Relaxed surfaces of Al2TeO6 (Pbcn)

Miller indices refer to the conventional cell with roughly a = 4.4 Å, b = 16.1 Å, c = 4.8 Å. A slab's termination, or an adsorbate's site, needn't be the most stable one. Unless it was free, the lattice is the bulk crystal's, which may come from another functional.

A (010) slab (8 Al, 24 O and 4 Te atoms), relaxed in r2SCAN:
36
Lattice="4.3772 0 0 0 4.8335 0 0 0 29.17" pbc="T T F"
O 3.302 2.636 7.112
O 1.075 4.614 7.112
Al 0 1.208 7.641
Te 2.189 3.625 8.321
O 3.216 0.363 8.633
O 1.161 2.053 8.633
O 3.188 2.79 9.819
O 1.189 4.461 9.819
Al 2.189 1.208 10.111
Al 0 3.625 11.007
O 3.373 0.374 11.277
O 1.005 2.043 11.277
O 3.356 2.815 12.513
O 1.021 4.435 12.513
Te 0 1.208 12.716
Al 2.189 3.625 13.743
O 3.195 0.391 13.981
O 1.182 2.026 13.981
O 3.195 2.808 15.189
O 1.182 4.442 15.189
Al 2.189 1.208 15.427
Te 0 3.625 16.454
O 3.356 0.398 16.657
O 1.021 2.019 16.657
O 3.373 2.791 17.893
O 1.005 4.46 17.893
Al 0 1.208 18.163
Al 2.189 3.625 19.059
O 3.188 0.373 19.351
O 1.189 2.044 19.351
O 3.216 2.78 20.537
O 1.161 4.47 20.537
Te 2.189 1.208 20.849
Al 0 3.625 21.529
O 3.302 0.22 22.058
O 1.075 2.197 22.058

A (021) slab (24 Al, 72 O and 12 Te atoms), relaxed in r2SCAN:
108
Lattice="4.3772 0 0 0 18.7988 0 0 0 25.4849" pbc="T T F"
O 1.166 1.386 7.138
O 0.563 6.035 7.128
O 3.267 8.144 7.052
O 1.022 10.785 7.138
O 1.626 15.435 7.128
O 3.299 17.544 7.052
O 3.189 3.112 7.192
O 3.376 12.512 7.192
Al 0.031 0.068 7.454
Al 2.157 9.467 7.454
Al 4.134 4.504 7.672
Al 2.432 13.904 7.672
Te 4.19 7.188 8.427
Te 2.376 16.588 8.427
Te 2.149 2.24 8.532
Te 0.04 11.639 8.532
O 1.093 3.863 8.636
O 3.031 5.608 8.572
O 1.155 8.571 8.616
O 1.096 13.262 8.636
O 3.534 15.008 8.572
O 1.034 17.971 8.616
O 3.354 0.773 8.695
O 3.211 10.172 8.695
O 3.135 3.248 9.897
Al 2.024 4.914 9.915
O 0.809 6.324 9.923
O 3.43 12.647 9.897
Al 0.164 14.313 9.915
O 1.379 15.723 9.923
O 1.016 1.568 9.987
O 3.274 7.869 9.995
O 1.172 10.968 9.987
O 3.292 17.268 9.995
Al 2.125 9.31 10.147
Al 0.064 18.71 10.147
Al 4.326 2.59 11.232
Al 2.239 11.99 11.232
O 3.403 0.936 11.334
O 1.094 4.051 11.333
O 3.095 5.533 11.347
O 3.163 10.335 11.334
O 1.094 13.45 11.333
O 3.471 14.932 11.347
Al 4.286 6.98 11.43
O 0.952 8.653 11.402
Al 2.28 16.38 11.43
O 1.237 18.053 11.402
Te 2.235 0.262 12.682
O 1.033 1.753 12.726
O 3.291 8.008 12.698
Te 4.331 9.661 12.682
O 1.155 11.153 12.726
O 3.275 17.408 12.698
O 3.344 3.218 12.759
Te 2.142 4.709 12.803
O 1.102 6.362 12.787
O 3.222 12.617 12.759
Te 0.046 14.108 12.803
O 1.087 15.762 12.787
O 3.141 5.717 14.083
Al 2.097 7.39 14.055
O 0.906 8.837 14.138
O 3.425 15.117 14.083
Al 0.091 16.79 14.055
O 1.282 18.237 14.138
O 3.283 0.92 14.152
O 0.975 4.035 14.151
O 3.283 10.32 14.152
O 1.214 13.435 14.151
Al 0.051 2.381 14.253
Al 2.138 11.78 14.253
Al 4.313 5.06 15.338
Al 2.252 14.46 15.338
O 3.361 3.403 15.498
O 1.085 6.502 15.49
O 3.205 12.802 15.498
O 1.103 15.901 15.49
Al 2.353 0.057 15.57
O 1.242 1.723 15.588
O 2.998 8.047 15.562
Al 4.213 9.456 15.57
O 0.947 11.123 15.588
O 3.568 17.446 15.562
O 3.284 1.108 16.849
O 1.023 4.199 16.79
O 3.281 10.508 16.849
O 1.166 13.598 16.79
O 3.344 5.799 16.869
O 0.843 8.762 16.912
O 3.222 15.199 16.869
O 1.346 18.162 16.912
Te 2.228 2.731 16.953
Te 4.337 12.131 16.953
Te 2.001 7.182 17.058
Te 0.187 16.582 17.058
Al 0.243 0.467 17.813
Al 1.945 9.866 17.813
Al 4.346 4.903 18.031
Al 2.22 14.303 18.031
O 1.188 1.859 18.293
O 3.211 3.585 18.347
O 1.001 11.258 18.293
O 3.355 12.985 18.347
O 1.079 6.226 18.433
O 2.752 8.335 18.356
O 1.11 15.625 18.433
O 3.814 17.734 18.356

A (110) slab (24 Al, 72 O and 12 Te atoms), relaxed in r2SCAN:
108
Lattice="4.8335 0 0 0 16.7065 0 0 0 26.494" pbc="T T F"
O 0.059 5.638 7.065
O 2.358 13.991 7.065
O 2.639 6.696 7.202
O 4.611 15.05 7.202
O 1.824 0.14 7.577
O 0.592 8.493 7.577
O 4.219 1.573 8.097
Te 1.042 6.783 8.089
O 3.032 9.927 8.097
Te 1.375 15.136 8.089
Al 3.517 5.5 8.218
Al 3.733 13.853 8.218
O 1.859 2.768 8.639
O 0.558 11.121 8.639
Al 0.967 1.152 8.691
Al 1.449 9.505 8.691
O 4.322 4.057 9.004
O 2.928 12.41 9.004
O 1.915 5.357 9.139
O 0.502 13.71 9.139
O 4.371 6.663 9.38
O 2.879 15.017 9.38
Te 3.486 2.44 9.538
Te 3.764 10.793 9.538
O 2.04 8.134 9.885
O 0.377 16.487 9.885
Al 1.091 3.992 9.998
Al 1.325 12.345 9.998
O 2.648 0.858 10.267
O 4.602 9.212 10.267
O 0.336 2.246 10.528
O 2.081 10.599 10.528
Al 3.609 7.567 10.782
Al 3.642 15.92 10.782
O 2.688 3.499 10.935
O 4.562 11.852 10.935
Al 1.146 0.726 11.424
O 0.301 4.834 11.432
Al 1.271 9.079 11.424
O 2.116 13.187 11.432
O 2.765 6.07 11.696
O 4.485 14.423 11.696
O 0.383 7.489 11.908
O 2.034 15.842 11.908
O 4.37 0.315 12.252
Al 3.564 4.371 12.338
O 2.88 8.668 12.252
Al 3.686 12.724 12.338
Te 1.166 5.977 12.744
Te 1.25 14.33 12.744
O 1.961 1.657 12.816
O 0.455 10.011 12.816
O 4.406 2.874 13.126
O 2.844 11.228 13.126
O 1.989 4.332 13.368
O 0.427 12.685 13.368
O 4.378 5.549 13.678
O 2.872 13.902 13.678
Te 3.583 1.229 13.75
Te 3.667 9.582 13.75
Al 1.148 2.835 14.156
O 1.953 6.891 14.242
Al 1.269 11.189 14.156
O 0.463 15.245 14.242
O 4.451 8.071 14.586
O 2.8 16.424 14.586
O 0.348 1.137 14.798
O 2.068 9.49 14.798
O 2.717 2.373 15.062
Al 3.563 6.48 15.07
O 4.533 10.726 15.062
Al 3.688 14.834 15.07
O 0.272 3.708 15.559
O 2.145 12.061 15.559
Al 1.225 7.992 15.711
Al 1.192 16.346 15.711
O 2.753 4.961 15.966
O 4.497 13.314 15.966
O 0.231 6.348 16.227
O 2.186 14.701 16.227
Al 3.508 3.215 16.496
Al 3.742 11.568 16.496
O 2.793 7.426 16.609
O 4.457 15.779 16.609
Te 1.069 4.767 16.956
Te 1.347 13.12 16.956
O 1.954 0.543 17.114
O 0.462 8.896 17.114
O 4.331 1.849 17.355
O 2.919 10.203 17.355
O 1.905 3.149 17.49
O 0.512 11.503 17.49
Al 3.384 6.054 17.803
Al 3.866 14.408 17.803
O 4.275 4.439 17.854
O 2.975 12.792 17.854
Al 1.101 1.706 18.276
Al 1.316 10.06 18.276
Te 3.459 0.423 18.405
O 1.802 5.633 18.397
Te 3.791 8.776 18.405
O 0.615 13.986 18.397
O 4.241 7.066 18.917
O 3.009 15.419 18.917
O 0.222 0.51 19.292
O 2.194 8.863 19.292
O 2.475 1.568 19.428
O 4.775 9.922 19.428

A (130) slab (32 Al, 96 O and 16 Te atoms), relaxed in r2SCAN:
144
Lattice="4.8335 0 0 0 20.7938 0 0 0 26.8049" pbc="T T F"
O 2.409 6.217 7.025
O 0.008 16.614 7.025
O 0.35 9.778 7.124
O 2.066 20.175 7.124
O 4.814 3.509 7.235
O 2.437 13.906 7.235
O 4.4 0.59 7.745
O 2.85 10.987 7.745
O 4.732 7.168 7.76
O 2.518 17.565 7.76
Te 3.794 5.318 7.871
Al 3.936 8.788 7.947
Te 3.456 15.715 7.871
Al 3.314 19.185 7.947
Al 3.615 2.234 7.961
O 2.625 3.789 7.981
Al 3.635 12.631 7.961
O 4.626 14.186 7.981
O 2.234 8.541 8.496
O 0.183 18.938 8.496
O 1.919 1.673 8.559
Te 1.315 10.326 8.649
O 0.498 12.07 8.559
Te 1.102 20.723 8.649
Al 1.426 6.819 8.765
Al 0.991 17.216 8.765
Al 1.138 3.419 8.877
O 0.55 5.149 8.934
Al 1.278 13.815 8.877
O 1.867 15.546 8.934
O 2.962 6.045 9.492
O 4.555 9.507 9.507
O 4.288 16.442 9.492
O 2.695 19.904 9.507
O 4.418 2.605 9.562
O 2.832 13.002 9.562
O 0.338 0.125 10.428
O 2.079 10.522 10.428
O 0.466 7.11 10.506
O 1.951 17.507 10.506
O 2.016 3.592 10.567
O 0.401 13.989 10.567
Al 3.666 9.747 11.148
Al 3.584 20.144 11.148
Al 3.699 6.267 11.17
Al 3.551 16.663 11.17
O 2.781 1.097 11.292
Te 3.612 2.82 11.27
O 2.871 8.057 11.285
O 4.469 11.494 11.292
Te 3.638 13.217 11.27
O 4.38 18.454 11.285
O 4.461 4.566 11.359
O 2.789 14.963 11.359
O 0.398 2.308 12.127
O 2.081 5.814 12.088
O 0.426 9.299 12.105
O 2.019 12.705 12.127
O 0.335 16.211 12.088
O 1.99 19.696 12.105
Al 1.199 0.62 12.225
Al 1.222 4.151 12.236
Te 1.251 7.57 12.2
Al 1.218 11.017 12.225
Al 1.195 14.548 12.236
Te 1.166 17.967 12.2
O 2.778 3.305 12.924
O 4.47 6.781 12.881
O 2.81 10.226 12.854
O 4.472 13.702 12.924
O 2.781 17.178 12.881
O 4.44 20.623 12.854
O 2.053 0.852 13.924
O 0.362 4.327 13.881
O 0.364 11.249 13.924
O 2.055 14.724 13.881
O 2.023 7.804 13.951
O 0.394 18.201 13.951
Te 3.668 0.063 14.605
Al 3.639 3.482 14.569
Al 3.616 7.013 14.58
Te 3.582 10.46 14.605
Al 3.612 13.879 14.569
Al 3.634 17.409 14.58
O 4.498 1.819 14.717
O 2.814 5.325 14.678
O 4.407 8.731 14.7
O 2.752 12.216 14.717
O 4.436 15.722 14.678
O 2.843 19.128 14.7
O 2.045 3.067 15.446
O 0.372 13.463 15.446
Te 1.195 4.813 15.535
O 0.364 6.535 15.513
O 1.963 9.973 15.52
Te 1.222 15.21 15.535
O 2.053 16.932 15.513
O 0.454 20.37 15.52
Al 1.282 1.366 15.635
Al 1.134 11.763 15.635
Al 1.167 8.283 15.657
Al 1.25 18.679 15.657
O 4.432 4.04 16.238
O 2.818 14.437 16.238
O 2.882 0.523 16.299
O 4.368 10.92 16.299
O 2.755 7.508 16.376
O 4.496 17.904 16.376
O 2.002 5.028 17.243
O 0.415 15.425 17.243
O 0.545 1.588 17.313
O 0.278 8.523 17.297
O 1.872 11.985 17.313
O 2.139 18.92 17.297
O 2.966 2.483 17.871
Al 3.555 4.214 17.928
O 4.284 12.88 17.871
Al 3.695 14.611 17.928
Al 3.843 0.814 18.04
Al 3.408 11.211 18.04
O 4.336 5.959 18.246
Te 3.519 7.703 18.156
O 2.914 16.356 18.246
Te 3.732 18.1 18.156
O 2.6 9.488 18.309
O 4.65 19.885 18.309
O 0.208 3.843 18.824
Al 1.198 5.399 18.843
O 2.209 14.24 18.824
Al 1.219 15.796 18.843
Te 1.377 2.314 18.933
Al 0.897 9.242 18.858
Te 1.039 12.711 18.933
Al 1.52 19.639 18.858
O 2.315 0.465 19.044
O 0.102 10.862 19.044
O 1.984 7.042 19.06
O 0.433 17.439 19.06
O 2.397 4.124 19.57
O 0.02 14.521 19.57
O 4.483 8.252 19.681
O 2.767 18.649 19.681
O 4.826 1.415 19.779
O 2.425 11.812 19.779
